Relaxed structures from a DFT study of an adlayer of atomic C on Si-terminated PtSi(011) (axes b < a < c)

They can include metastable forms and reference structures, such as a clean host or a free molecule. Learned potentials proposed many of the starting structures, and made any amorphous part.

A slab (16 C, 48 Pt and 48 Si atoms), relaxed in rev-vdW-DF2 with the first 48 atoms held:
112
Lattice="13.2958 0 0 -5.9615 11.8844 0 0 0 22.5" pbc="T T F"
Si 6.135 1.099 6
Si 12.101 1.52 6
Si 1.321 4.07 6
Si 7.286 4.491 6
Si -3.494 7.041 6
Si 2.472 7.462 6
Si 4.988 10.012 6
Si -2.342 10.433 6
Pt 3.877 0.831 6.859
Pt 8.06 2.352 6.859
Pt -0.938 3.802 6.859
Pt 3.245 5.323 6.859
Pt 7.544 6.773 6.859
Pt -1.569 8.294 6.859
Pt 2.729 9.744 6.859
Pt 6.912 11.265 6.859
Pt 10.164 0.376 7.21
Pt 1.167 1.826 7.21
Pt 5.35 3.347 7.21
Pt 9.648 4.797 7.21
Pt 0.535 6.318 7.21
Pt 4.834 7.768 7.21
Pt -4.279 9.289 7.21
Pt 0.019 10.739 7.21
Si 7.906 0.108 8.069
Si 10.422 2.658 8.069
Si 3.091 3.079 8.069
Si 5.607 5.629 8.069
Si -1.723 6.051 8.069
Si 0.793 8.601 8.069
Si 6.758 9.022 8.069
Si -4.021 11.572 8.069
Si 4.608 0.151 9.099
Si 7.124 2.701 9.099
Si -0.206 3.122 9.099
Si 2.31 5.672 9.099
Si 8.275 6.093 9.099
Si -2.505 8.643 9.099
Si 3.461 9.065 9.099
Si 5.977 11.615 9.099
Pt 0.567 0.984 9.958
Pt 4.866 2.433 9.958
Pt 9.049 3.955 9.958
Pt 0.051 5.405 9.958
Pt 4.234 6.926 9.958
Pt 8.533 8.376 9.958
Pt -0.58 9.897 9.958
Pt 3.719 11.347 9.958
Pt 1.565 7.91 10.186
Pt 5.812 9.373 10.223
Pt -3.275 10.941 10.249
Pt 6.989 0.493 10.261
Pt 11.11 2.013 10.288
Pt 2.184 3.434 10.32
Pt 6.346 4.954 10.332
Pt -2.666 6.416 10.262
Si -0.672 7.635 11.101
Si -1.907 4.268 11.208
Si 4.046 4.702 11.182
Si 6.628 7.229 11.161
Si 2.933 1.263 11.29
Si 8.788 1.765 11.316
Si 7.837 10.439 11.338
Si 1.599 10.182 11.37
Si -0.559 1.292 12.084
Si 4.551 10.489 12.097
Si 0.624 4.557 12.218
Si 9.315 7.639 12.195
Si 5.633 1.803 12.301
Si 7.925 3.89 12.27
Si 3.311 7.201 12.304
Si -1.508 10.371 12.283
Pt 10.434 0.842 12.779
Pt 1.474 2.342 12.891
Pt 1.225 8.161 12.937
Pt 6.373 9.04 12.911
Pt 7.475 0.295 13.005
Pt 5.609 4.112 13.033
Pt -2.716 5.649 12.991
Pt -3.661 11.278 13.001
Pt -1.651 8.208 13.226
Pt 2.965 5.079 13.34
C -3.572 9.075 13.349
C 1.029 5.939 13.396
Pt 7.628 6.292 13.363
C 4.503 8.005 13.469
C -0.399 11.259 13.501
Pt -1.15 3.291 13.588
C 8.726 4.533 13.846
Pt 3.396 9.711 13.97
Pt 6.671 11.614 13.98
Pt 4.385 0.935 14.178
C -0.149 1.738 14.484
Si -0.418 6.382 14.491
Si 5.478 6.869 14.521
Si 8.319 9.33 14.543
C 4.709 11.336 14.513
Pt 7.42 2.833 14.634
Si 0.535 10.034 14.551
C 4.547 5.217 14.706
C 7.085 7.911 14.677
C -0.064 8.265 14.695
C -1.738 5.053 14.823
C 2.034 11.088 14.844
C 2.869 2.336 14.908
Si 10.128 3.829 14.886
C -4.784 11.183 14.885
Si 9.274 0.518 15.124
Si 1.5 1.159 15.133
C 5.668 2.248 15.141
Si 4.261 3.465 15.262
C 9.245 2.308 15.435

A slab (16 C, 48 Pt and 48 Si atoms), relaxed in rev-vdW-DF2 with the first 48 atoms held:
112
Lattice="13.2958 0 0 -5.9615 11.8844 0 0 0 22.5" pbc="T T F"
Si 6.135 1.099 6
Si 12.101 1.52 6
Si 1.321 4.07 6
Si 7.286 4.491 6
Si -3.494 7.041 6
Si 2.472 7.462 6
Si 4.988 10.012 6
Si -2.342 10.433 6
Pt 3.877 0.831 6.859
Pt 8.06 2.352 6.859
Pt -0.938 3.802 6.859
Pt 3.245 5.323 6.859
Pt 7.544 6.773 6.859
Pt -1.569 8.294 6.859
Pt 2.729 9.744 6.859
Pt 6.912 11.265 6.859
Pt 10.164 0.376 7.21
Pt 1.167 1.826 7.21
Pt 5.35 3.347 7.21
Pt 9.648 4.797 7.21
Pt 0.535 6.318 7.21
Pt 4.834 7.768 7.21
Pt -4.279 9.289 7.21
Pt 0.019 10.739 7.21
Si 7.906 0.108 8.069
Si 10.422 2.658 8.069
Si 3.091 3.079 8.069
Si 5.607 5.629 8.069
Si -1.723 6.051 8.069
Si 0.793 8.601 8.069
Si 6.758 9.022 8.069
Si -4.021 11.572 8.069
Si 4.608 0.151 9.099
Si 7.124 2.701 9.099
Si -0.206 3.122 9.099
Si 2.31 5.672 9.099
Si 8.275 6.093 9.099
Si -2.505 8.643 9.099
Si 3.461 9.065 9.099
Si 5.977 11.615 9.099
Pt 0.567 0.984 9.958
Pt 4.866 2.433 9.958
Pt 9.049 3.955 9.958
Pt 0.051 5.405 9.958
Pt 4.234 6.926 9.958
Pt 8.533 8.376 9.958
Pt -0.58 9.897 9.958
Pt 3.719 11.347 9.958
Pt 6.917 0.483 10.148
Pt 11.156 1.872 10.193
Pt 6.359 4.961 10.227
Pt 5.866 9.376 10.216
Pt 2.143 3.452 10.309
Pt -2.604 6.406 10.34
Pt 1.551 7.947 10.28
Pt -3.291 10.947 10.312
Si -1.989 4.123 10.903
Si 2.894 1.311 11.201
Si 4.089 4.704 11.175
Si -0.693 7.668 11.212
Si 1.772 10.273 11.163
Si 6.461 7.208 11.341
Si 7.704 10.63 11.269
Si 8.949 1.549 11.353
Si -3.776 7.677 12.062
Si 8.137 4.349 12.249
Si 3.248 7.39 12.173
Si -1.575 10.12 12.212
Si -0.285 1.386 12.306
Si 5.448 1.747 12.255
Si 4.532 10.871 12.299
Si 0.483 4.579 12.428
Pt 7.255 0.276 12.847
Pt 10.822 2.364 12.914
Pt -3.926 9.976 12.91
Pt -1.931 5.201 12.951
Pt 5.947 5.258 12.984
Pt 0.951 7.793 13.01
Pt 6.288 9.403 12.97
Pt 1.68 2.539 13.06
C 4.346 8.376 13.333
Pt 3.701 0.542 13.352
C 5.564 3.166 13.419
Pt 2.898 5.284 13.356
C 9.202 5.305 13.45
Pt 2.775 9.755 13.377
C -0.581 11.1 13.418
Pt -1.856 8.001 13.495
C 10.685 0.349 13.556
Pt 8.015 6.974 13.682
C 0.98 5.815 13.814
Pt 7.503 2.795 13.887
Pt 12.619 0.011 14.256
C -3.728 8.219 14.415
Si 4.181 3.56 14.533
Si 5.25 7.224 14.493
Si 9.178 0.74 14.56
Pt -0.472 3.385 14.6
Si 0.461 10.072 14.574
C 9.443 2.559 14.724
C 4.557 5.474 14.695
C 1.971 11.224 14.717
C 3.157 2.003 14.768
Si 10.008 4.287 14.815
C 6.745 8.323 14.795
Si -0.447 6.442 14.894
C -0.036 8.284 14.861
C -4.679 11.141 14.855
Si 8.272 9.358 15.115
C -1.613 5.002 15.243
Si 1.714 0.988 15.278
C -0.008 1.685 15.311

A slab (16 C, 48 Pt and 48 Si atoms), relaxed in rev-vdW-DF2 with the first 48 atoms held:
112
Lattice="13.2958 0 0 -5.9615 11.8844 0 0 0 22.5" pbc="T T F"
Si 6.135 1.099 6
Si 12.101 1.52 6
Si 1.321 4.07 6
Si 7.286 4.491 6
Si -3.494 7.041 6
Si 2.472 7.462 6
Si 4.988 10.012 6
Si -2.342 10.433 6
Pt 3.877 0.831 6.859
Pt 8.06 2.352 6.859
Pt -0.938 3.802 6.859
Pt 3.245 5.323 6.859
Pt 7.544 6.773 6.859
Pt -1.569 8.294 6.859
Pt 2.729 9.744 6.859
Pt 6.912 11.265 6.859
Pt 10.164 0.376 7.21
Pt 1.167 1.826 7.21
Pt 5.35 3.347 7.21
Pt 9.648 4.797 7.21
Pt 0.535 6.318 7.21
Pt 4.834 7.768 7.21
Pt -4.279 9.289 7.21
Pt 0.019 10.739 7.21
Si 7.906 0.108 8.069
Si 10.422 2.658 8.069
Si 3.091 3.079 8.069
Si 5.607 5.629 8.069
Si -1.723 6.051 8.069
Si 0.793 8.601 8.069
Si 6.758 9.022 8.069
Si -4.021 11.572 8.069
Si 4.608 0.151 9.099
Si 7.124 2.701 9.099
Si -0.206 3.122 9.099
Si 2.31 5.672 9.099
Si 8.275 6.093 9.099
Si -2.505 8.643 9.099
Si 3.461 9.065 9.099
Si 5.977 11.615 9.099
Pt 0.567 0.984 9.958
Pt 4.866 2.433 9.958
Pt 9.049 3.955 9.958
Pt 0.051 5.405 9.958
Pt 4.234 6.926 9.958
Pt 8.533 8.376 9.958
Pt -0.58 9.897 9.958
Pt 3.719 11.347 9.958
Pt 6.905 0.465 10.126
Pt 11.13 1.907 10.217
Pt 6.346 4.959 10.223
Pt 5.855 9.358 10.214
Pt 2.157 3.43 10.277
Pt 1.526 7.957 10.347
Pt -3.289 10.948 10.297
Pt -2.569 6.449 10.353
Si -1.976 4.144 11.026
Si 2.943 1.306 11.195
Si 4.076 4.721 11.217
Si 1.773 10.274 11.16
Si 7.7 10.603 11.247
Si 8.91 1.549 11.261
Si 6.458 7.221 11.337
Si -0.739 7.774 11.316
Si -3.723 7.731 12.092
Si -0.158 1.537 12.192
Si 5.535 1.842 12.248
Si 3.245 7.341 12.188
Si -1.554 10.217 12.233
Si 8.26 4.446 12.276
Si 0.791 4.708 12.25
Si 4.482 10.94 12.3
Pt 7.309 0.343 12.811
Pt -1.853 5.524 12.932
Pt -3.946 10.095 12.919
Pt 11.105 2.536 12.986
Pt 1.803 2.567 13.039
Pt 6.095 5.337 12.984
Pt 0.915 7.101 12.986
Pt 6.234 9.508 12.98
C 4.322 8.346 13.328
Pt 3.805 0.625 13.359
C 5.767 3.233 13.427
Pt 2.956 5.226 13.428
C 9.325 5.47 13.447
Pt 2.737 9.729 13.368
C -0.501 11.21 13.397
C 10.69 0.48 13.466
Pt -1.888 8.25 13.564
Pt 8.07 7.103 13.746
Pt 7.706 2.851 13.91
Pt 12.667 0.258 14.135
Si 9.242 0.897 14.527
Pt -0.094 3.901 14.47
Si 5.275 7.275 14.521
C -3.722 8.366 14.529
Si 4.398 3.638 14.56
Si 0.504 10.217 14.597
C 1.254 5.542 14.678
C -0.021 8.445 14.737
C 2.079 11.289 14.67
C 3.356 2.09 14.798
C 9.665 2.702 14.765
Si 10.187 4.454 14.796
C 4.767 5.504 14.751
C 6.733 8.421 14.801
C -4.754 11.293 14.828
C 0.275 2.003 14.92
C -1.457 5.324 15.111
Si 8.222 9.499 15.117
Si 1.858 1.105 15.227
Si -0.109 6.681 15.291

A slab (48 Pt and 48 Si atoms), relaxed in rev-vdW-DF2 with the first 48 atoms held:
96
Lattice="13.2958 0 0 -5.9615 11.8844 0 0 0 22.5" pbc="T T F"
Si 6.135 1.099 6
Si 12.101 1.52 6
Si 1.321 4.07 6
Si 7.286 4.491 6
Si -3.494 7.041 6
Si 2.472 7.462 6
Si 4.988 10.012 6
Si -2.342 10.433 6
Pt 3.877 0.831 6.859
Pt 8.06 2.352 6.859
Pt -0.938 3.802 6.859
Pt 3.245 5.323 6.859
Pt 7.544 6.773 6.859
Pt -1.569 8.294 6.859
Pt 2.729 9.744 6.859
Pt 6.912 11.265 6.859
Pt 10.164 0.376 7.21
Pt 1.167 1.826 7.21
Pt 5.35 3.347 7.21
Pt 9.648 4.797 7.21
Pt 0.535 6.318 7.21
Pt 4.834 7.768 7.21
Pt -4.279 9.289 7.21
Pt 0.019 10.739 7.21
Si 7.906 0.108 8.069
Si 10.422 2.658 8.069
Si 3.091 3.079 8.069
Si 5.607 5.629 8.069
Si -1.723 6.051 8.069
Si 0.793 8.601 8.069
Si 6.758 9.022 8.069
Si -4.021 11.572 8.069
Si 4.608 0.151 9.099
Si 7.124 2.701 9.099
Si -0.206 3.122 9.099
Si 2.31 5.672 9.099
Si 8.275 6.093 9.099
Si -2.505 8.643 9.099
Si 3.461 9.065 9.099
Si 5.977 11.615 9.099
Pt 0.567 0.984 9.958
Pt 4.866 2.433 9.958
Pt 9.049 3.955 9.958
Pt 0.051 5.405 9.958
Pt 4.234 6.926 9.958
Pt 8.533 8.376 9.958
Pt -0.58 9.897 9.958
Pt 3.719 11.347 9.958
Pt 6.953 0.473 10.265
Pt 11.175 1.97 10.266
Pt 2.138 3.444 10.266
Pt 6.361 4.941 10.266
Pt -2.676 6.415 10.266
Pt 1.546 7.912 10.265
Pt 5.806 9.386 10.265
Pt -3.268 10.883 10.266
Si 2.845 1.301 11.12
Si 8.943 1.64 11.119
Si -1.971 4.272 11.12
Si 4.129 4.611 11.12
Si 6.511 7.243 11.12
Si -0.686 7.582 11.119
Si 1.696 10.214 11.12
Si 7.796 10.554 11.12
Si -0.438 1.225 12.288
Si 5.532 1.644 12.288
Si 8.043 4.196 12.288
Si 0.718 4.615 12.288
Si 3.229 7.167 12.288
Si 9.199 7.586 12.288
Si -1.585 10.139 12.288
Si 4.385 10.557 12.288
Pt 10.532 0.982 13.049
Pt 1.543 2.427 13.047
Pt 5.718 3.954 13.048
Pt 10.024 5.398 13.047
Pt 0.903 6.924 13.047
Pt 5.21 8.369 13.048
Pt -3.911 9.896 13.048
Pt 0.396 11.34 13.047
Pt 3.575 0.427 13.199
Pt 7.834 1.901 13.198
Pt -1.24 3.398 13.199
Pt 3.019 4.872 13.198
Pt 7.242 6.369 13.199
Pt -1.795 7.844 13.197
Pt 2.427 9.34 13.198
Pt 6.686 10.815 13.198
Si 1.293 0.171 14.162
Si 3.812 2.718 14.163
Si 9.774 3.142 14.163
Si -1.002 5.69 14.161
Si 4.961 6.112 14.163
Si 7.48 8.66 14.162
Si 0.146 9.084 14.164
Si 2.666 11.631 14.161
